Relaxed surfaces of Sc7Ir8K15O30 (Cm)

Miller indices refer to the conventional cell with roughly a = 24.1 Å, b = 3.2 Å, c = 21.3 Å, beta = 101.9°. A slab's termination, or an adsorbate's site, needn't be the most stable one. Unless it was free, the lattice is the bulk crystal's, which may come from another functional.

A (20-3) slab (16 Ir, 30 K, 60 O and 14 Sc atoms), relaxed in r2SCAN with the first 40 atoms held:
120
Lattice="3.2298 0 0 1.6149 37.7713 0 0 0 27.1097" pbc="T T F"
O 3.23 14.057 12.214
O 1.615 21.476 12.246
O 1.615 36.638 12.154
Ir 1.615 0.171 12.327
O 1.615 6.378 12.272
Sc 3.23 7.821 12.321
Sc 3.23 22.919 12.289
O 1.615 24.312 12.337
O 1.615 9.235 12.39
Ir 1.615 15.361 12.397
O 3.23 29.053 12.393
Sc 1.615 30.459 12.375
O 3.23 31.882 12.411
O 3.23 1.502 12.483
K 1.615 12.021 12.598
O 3.23 16.69 12.564
K 3.23 34.633 12.57
K 3.23 4.296 12.719
K 3.23 19.422 12.742
K 1.615 26.961 12.687
O 1.615 0.605 14.367
O 1.615 15.776 14.436
O 3.23 23.145 14.402
Ir 3.23 1.908 14.543
O 3.23 8.082 14.461
Sc 1.615 9.525 14.509
Ir 1.615 24.493 14.473
O 1.615 30.748 14.502
Sc 3.23 32.186 14.537
O 3.23 10.938 14.579
Ir 3.23 17.08 14.632
O 3.23 25.824 14.632
O 1.615 33.6 14.599
O 1.615 3.237 14.7
K 3.23 13.733 14.805
O 1.615 18.409 14.798
K 1.615 36.356 14.77
K 1.615 6.008 14.915
K 1.615 21.135 14.93
K 3.23 28.633 14.938
K 1.615 8.462 7.681
O 3.23 10.635 7.707
K 1.615 23.602 7.715
O 1.615 33.167 7.72
K 3.23 0.701 7.807
K 3.23 15.863 7.796
O 3.23 25.802 7.767
K 3.23 30.933 7.813
O 1.615 3.005 7.937
O 1.615 18.129 7.925
Ir 1.615 11.857 8.001
Ir 3.23 34.395 7.98
Sc 3.23 4.353 8.114
O 1.615 5.768 8.071
Sc 3.23 19.477 8.096
O 1.615 20.889 8.052
Ir 1.615 27.016 8.093
O 1.615 35.736 8.109
O 3.23 13.187 8.159
O 3.23 28.34 8.261
O 3.23 34.929 9.928
O 1.615 12.356 9.961
O 3.23 4.662 10.124
Sc 1.615 6.161 10.104
O 3.23 19.781 10.107
Sc 1.615 21.27 10.087
O 1.615 27.49 10.077
Ir 1.615 36.211 10.105
O 3.23 7.538 10.208
Ir 3.23 13.637 10.16
O 3.23 22.657 10.18
K 3.23 10.213 10.272
O 1.615 14.943 10.34
K 3.23 25.344 10.295
Ir 3.23 28.782 10.253
O 1.615 30.116 10.258
K 1.615 32.816 10.277
O 3.23 37.523 10.271
K 1.615 2.48 10.447
K 1.615 17.624 10.454
O 1.615 24.919 16.541
O 3.23 2.356 16.611
O 1.615 9.804 16.684
Sc 3.23 11.191 16.686
O 1.615 12.641 16.735
O 3.23 17.482 16.727
Ir 3.23 26.199 16.702
O 3.23 32.471 16.712
Sc 1.615 33.864 16.706
O 3.23 35.309 16.742
Ir 1.615 3.634 16.77
Ir 1.615 18.778 16.848
O 3.23 20.118 16.768
K 1.615 0.378 16.947
O 3.23 4.923 16.935
O 1.615 27.489 16.875
K 1.615 15.498 16.984
K 3.23 22.985 16.964
K 3.23 7.763 17.094
K 1.615 30.414 17.114
Sc 1.615 12.988 18.711
Sc 3.23 20.498 18.75
O 3.23 26.664 18.737
Sc 3.23 35.686 18.715
O 1.615 4.094 18.801
O 3.23 11.496 18.837
O 1.615 21.813 18.825
Ir 1.615 28.017 18.831
Ir 3.23 5.447 18.898
O 3.23 14.278 18.877
O 1.615 34.183 18.853
O 1.615 36.971 18.86
O 1.615 6.7 19.017
O 1.615 19.058 19.017
O 3.23 29.27 18.957
K 3.23 2.171 19.337
K 1.615 24.752 19.303
K 1.615 9.533 19.442
K 3.23 17.062 19.39
K 3.23 32.229 19.44

A (20-3) slab (16 Ir, 30 K, 60 O and 14 Sc atoms), relaxed in r2SCAN with the first 40 atoms held:
120
Lattice="3.2298 0 0 1.6149 37.7713 0 0 0 27.1099" pbc="T T F"
O 3.23 7.113 12.146
O 3.23 22.322 12.21
Ir 1.615 8.422 12.322
O 1.615 14.665 12.3
Sc 3.23 16.108 12.347
O 1.615 29.77 12.277
Sc 3.23 31.208 12.326
O 3.23 37.464 12.316
O 1.615 17.522 12.414
Ir 1.615 23.625 12.387
O 1.615 32.628 12.389
Ir 3.23 1.003 12.48
O 1.615 2.358 12.482
O 3.23 9.751 12.484
O 3.23 24.954 12.546
K 1.615 5.149 12.616
K 1.615 20.293 12.603
K 1.615 35.437 12.621
K 3.23 12.575 12.742
K 3.23 27.706 12.743
O 1.615 8.86 14.367
O 1.615 24.05 14.427
Ir 3.23 10.163 14.54
O 3.23 16.371 14.486
Sc 1.615 17.814 14.535
O 3.23 31.469 14.46
Sc 1.615 32.912 14.503
O 3.23 1.274 14.607
Sc 1.615 2.68 14.589
O 3.23 4.103 14.624
O 3.23 19.228 14.603
Ir 3.23 25.353 14.61
O 3.23 34.305 14.551
O 1.615 11.494 14.696
K 3.23 6.855 14.784
K 3.23 22.014 14.811
O 1.615 26.683 14.777
K 1.615 14.289 14.933
K 3.23 36.954 14.901
K 1.615 29.415 14.956
K 1.615 16.749 7.68
O 3.23 18.914 7.704
K 1.615 31.896 7.724
K 1.615 1.51 7.81
K 3.23 9.082 7.838
K 3.23 24.149 7.811
O 3.23 34.086 7.758
O 3.23 3.749 7.914
O 1.615 26.425 7.941
O 3.23 6.494 7.979
O 1.615 11.347 7.953
Ir 1.615 20.134 7.995
Sc 1.615 5.11 8.067
Sc 3.23 12.679 8.134
O 1.615 14.098 8.097
Sc 3.23 27.772 8.117
O 1.615 29.186 8.076
Ir 1.615 35.305 8.065
O 3.23 21.465 8.152
O 3.23 36.634 8.239
O 1.615 20.628 9.957
O 1.615 35.788 10.028
O 1.615 5.366 10.074
Ir 3.23 6.723 10.095
O 3.23 12.963 10.147
Sc 1.615 14.462 10.132
O 3.23 28.072 10.128
Sc 1.615 29.567 10.109
O 3.23 15.835 10.24
Ir 3.23 21.908 10.155
O 3.23 30.946 10.212
Ir 3.23 37.07 10.246
O 1.615 8.044 10.257
K 3.23 18.49 10.278
O 1.615 23.212 10.332
K 3.23 33.629 10.313
O 3.23 0.599 10.436
K 3.23 3.244 10.466
K 1.615 10.768 10.461
K 1.615 25.904 10.464
O 3.23 10.622 16.608
Sc 3.23 4.384 16.733
O 1.615 18.1 16.713
Sc 3.23 19.492 16.71
O 3.23 25.793 16.681
O 1.615 33.169 16.662
Ir 3.23 34.483 16.698
O 1.615 2.997 16.763
O 1.615 5.831 16.766
Ir 1.615 11.897 16.765
O 1.615 20.94 16.75
Ir 1.615 27.071 16.842
K 1.615 8.65 16.948
O 3.23 13.187 16.936
O 1.615 35.772 16.859
K 1.615 23.804 17.004
O 3.23 28.359 17.002
K 3.23 16.055 17.117
K 3.23 31.221 17.131
K 3.23 0.92 17.154
Sc 1.615 6.214 18.739
Sc 1.615 21.309 18.725
O 3.23 34.915 18.726
O 1.615 12.356 18.797
Ir 1.615 36.272 18.829
O 3.23 4.717 18.886
O 3.23 7.503 18.881
Ir 3.23 13.708 18.891
O 3.23 19.81 18.859
O 3.23 22.597 18.877
O 1.615 27.542 18.873
Ir 3.23 28.9 18.947
O 1.615 14.96 19.013
O 1.615 30.151 19.044
O 3.23 37.518 18.972
K 3.23 10.426 19.341
K 3.23 25.616 19.395
K 1.615 33.078 19.409
K 1.615 2.768 19.467
K 1.615 17.855 19.456

A (001) slab (8 Ir, 15 K, 30 O and 7 Sc atoms), relaxed in r2SCAN with the first 35 atoms held:
60
Lattice="3.2298 0 0 -1.6149 11.9687 0 0 0 36.0263" pbc="T T F"
O 1.615 10.142 12.007
O 1.615 6.275 12.135
Sc 0 11.279 12.814
K 0 8.135 12.996
O 0 4.457 13.202
O 0 0.492 13.644
Ir 1.615 5.475 14.072
K 1.615 2.479 14.361
O 0 10.353 14.736
O 0 6.455 14.953
Sc 1.615 11.503 15.57
K 1.615 8.365 15.77
O 1.615 4.662 16.014
O 1.615 0.708 16.402
Ir 0 5.68 16.885
K 0 2.688 17.149
O 1.615 10.573 17.497
O 1.615 6.667 17.755
Sc 0 11.715 18.332
K 0 8.579 18.555
O 0 4.878 18.828
O 0 0.924 19.167
Ir 1.615 5.9 19.692
K 1.615 2.906 19.929
O 0 10.79 20.262
O 0 6.89 20.558
Sc 1.615 11.933 21.097
K 1.615 8.8 21.346
O 1.615 5.101 21.634
O 1.615 1.143 21.933
Ir 0 6.125 22.497
K 0 3.127 22.705
O 1.615 11.01 23.029
O 1.615 7.115 23.36
Sc 1.615 0.185 23.863
K 1.615 1.543 7.346
O 0 3.553 8.124
O 0 0.144 8.626
Sc 1.615 4.624 8.8
O 0 5.974 9.332
O 0 9.981 9.594
K 1.615 7.914 9.803
Ir 1.615 11.012 10.104
K 0 2.092 10.69
O 1.615 4.089 10.748
O 1.615 0.076 10.861
Ir 0 5.225 11.329
K 0 9.107 24.137
O 0 5.295 24.429
O 0 1.344 24.762
Ir 1.615 6.383 25.251
K 1.615 3.356 25.807
O 0 11.173 25.773
O 0 7.448 25.94
Sc 0 0.346 26.519
O 1.615 5.666 27.225
K 1.615 8.485 27.515
O 1.615 1.185 27.598
Ir 0 5.376 28.068
K 0 2.406 29.199

A (001) slab (8 Ir, 15 K, 30 O and 7 Sc atoms), relaxed in r2SCAN with the first 35 atoms held:
60
Lattice="3.2298 0 0 -1.6149 11.9687 0 0 0 36.0263" pbc="T T F"
O 1.615 10.142 12.007
O 1.615 6.275 12.135
Sc 0 11.279 12.814
K 0 8.135 12.996
O 0 4.457 13.202
O 0 0.492 13.644
Ir 1.615 5.475 14.072
K 1.615 2.479 14.361
O 0 10.353 14.736
O 0 6.455 14.953
Sc 1.615 11.503 15.57
K 1.615 8.365 15.77
O 1.615 4.662 16.014
O 1.615 0.708 16.402
Ir 0 5.68 16.885
K 0 2.688 17.149
O 1.615 10.573 17.497
O 1.615 6.667 17.755
Sc 0 11.715 18.332
K 0 8.579 18.555
O 0 4.878 18.828
O 0 0.924 19.167
Ir 1.615 5.9 19.692
K 1.615 2.906 19.929
O 0 10.79 20.262
O 0 6.89 20.558
Sc 1.615 11.933 21.097
K 1.615 8.8 21.346
O 1.615 5.101 21.634
O 1.615 1.143 21.933
Ir 0 6.125 22.497
K 0 3.127 22.705
O 1.615 11.01 23.029
O 1.615 7.115 23.36
Sc 1.615 0.185 23.863
K 1.615 1.541 7.343
O 0 3.554 8.121
O 0 0.138 8.621
Sc 1.615 4.624 8.797
O 0 5.971 9.335
O 0 9.978 9.599
K 1.615 7.921 9.799
Ir 1.615 11.016 10.108
K 0 2.092 10.691
O 1.615 4.092 10.747
O 1.615 0.083 10.864
Ir 0 5.224 11.329
K 0 9.108 24.152
O 0 5.291 24.426
O 0 1.344 24.762
Ir 1.615 6.376 25.25
K 1.615 3.342 25.807
O 0 11.175 25.765
O 0 7.436 25.939
Sc 0 0.339 26.519
O 1.615 5.627 27.2
O 1.615 1.175 27.601
K 1.615 8.401 27.57
Ir 0 5.347 28.081
K 0 2.394 29.204

A (10-1) slab (16 Ir, 30 K, 60 O and 14 Sc atoms), relaxed in r2SCAN with the first 60 atoms held:
120
Lattice="3.2298 0 0 0 28.5489 0 0 0 32.7305" pbc="T T F"
K 1.615 1.559 12.547
K 1.615 20.667 12.562
K 1.615 10.999 12.718
O 1.615 17.88 12.985
O 1.615 27.394 13.027
O 1.615 8.254 13.148
Ir 0 6.924 13.302
Sc 0 16.485 13.251
Sc 0 26.001 13.32
O 1.615 5.616 13.432
O 1.615 15.074 13.536
O 1.615 24.637 13.662
K 0 3.743 14.29
K 0 22.67 14.431
K 0 13.173 14.465
O 0 20.012 14.702
O 0 1.022 14.759
O 0 10.45 14.909
Sc 1.615 18.645 14.977
Sc 1.615 28.18 15.025
Ir 1.615 9.12 15.061
O 0 7.811 15.189
O 0 17.231 15.268
O 0 26.773 15.323
K 1.615 5.928 16.039
K 1.615 15.347 16.224
K 1.615 24.816 16.235
O 1.615 3.188 16.495
O 1.615 22.012 16.586
O 1.615 12.647 16.681
Ir 0 20.68 16.738
Sc 0 1.797 16.756
Ir 0 11.315 16.825
O 1.615 10.005 16.948
O 1.615 0.382 17.043
O 1.615 19.353 16.98
K 0 8.112 17.791
K 0 17.519 17.958
K 0 27 17.956
O 0 5.353 18.232
O 0 24.192 18.356
Sc 1.615 3.962 18.491
O 0 14.835 18.458
Ir 1.615 22.861 18.505
Ir 1.615 13.504 18.604
O 0 21.547 18.636
O 0 12.19 18.713
O 0 2.546 18.777
K 1.615 10.287 19.544
K 1.615 19.744 19.547
K 1.615 0.623 19.692
O 1.615 7.516 19.969
O 1.615 16.998 20.06
O 1.615 26.399 20.107
Sc 0 6.125 20.227
Ir 0 25.068 20.262
Ir 0 15.68 20.371
O 1.615 23.759 20.394
O 1.615 4.71 20.513
O 1.615 14.366 20.513
O 0 11.237 7.922
O 0 1.53 8.05
O 0 20.793 8.104
Ir 1.615 0.278 8.194
Sc 1.615 9.974 8.232
O 0 18.324 8.154
Ir 1.615 19.533 8.203
O 0 27.592 8.198
O 0 8.539 8.375
K 1.615 6.474 8.556
K 1.615 15.936 8.65
K 1.615 25.406 8.73
O 1.615 13.562 9.585
O 1.615 3.822 9.689
Sc 0 12.213 9.686
Ir 0 2.551 9.815
O 1.615 23.017 9.797
Ir 0 21.74 9.904
O 1.615 1.243 9.961
O 1.615 20.43 10.002
O 1.615 10.74 10.131
K 0 18.308 10.783
K 0 27.812 10.792
K 0 8.748 10.897
O 0 15.759 11.256
O 0 25.211 11.313
O 0 6.043 11.411
Ir 1.615 4.751 11.539
Sc 1.615 14.307 11.504
Ir 1.615 23.917 11.644
O 0 3.455 11.698
O 0 22.62 11.826
O 0 12.945 11.864
K 0 21.953 21.132
K 0 12.516 21.188
K 0 2.858 21.332
O 0 9.605 21.64
O 0 19.097 21.65
O 0 28.523 21.853
Sc 1.615 8.197 21.995
Sc 1.615 17.691 22.042
Ir 1.615 27.237 22.031
O 0 25.941 22.187
O 0 6.827 22.297
O 0 16.376 22.467
K 1.615 24.013 23.081
O 1.615 11.771 23.228
K 1.615 14.4 23.225
O 1.615 21.32 23.189
K 1.615 4.913 23.293
O 1.615 2.235 23.377
Sc 0 10.501 23.421
Sc 0 20.045 23.415
Ir 0 1.013 23.59
O 1.615 28.243 23.852
O 1.615 9.118 23.954
O 1.615 18.684 23.979
K 0 26.937 25.228
K 0 17.223 25.274
K 0 7.769 25.384
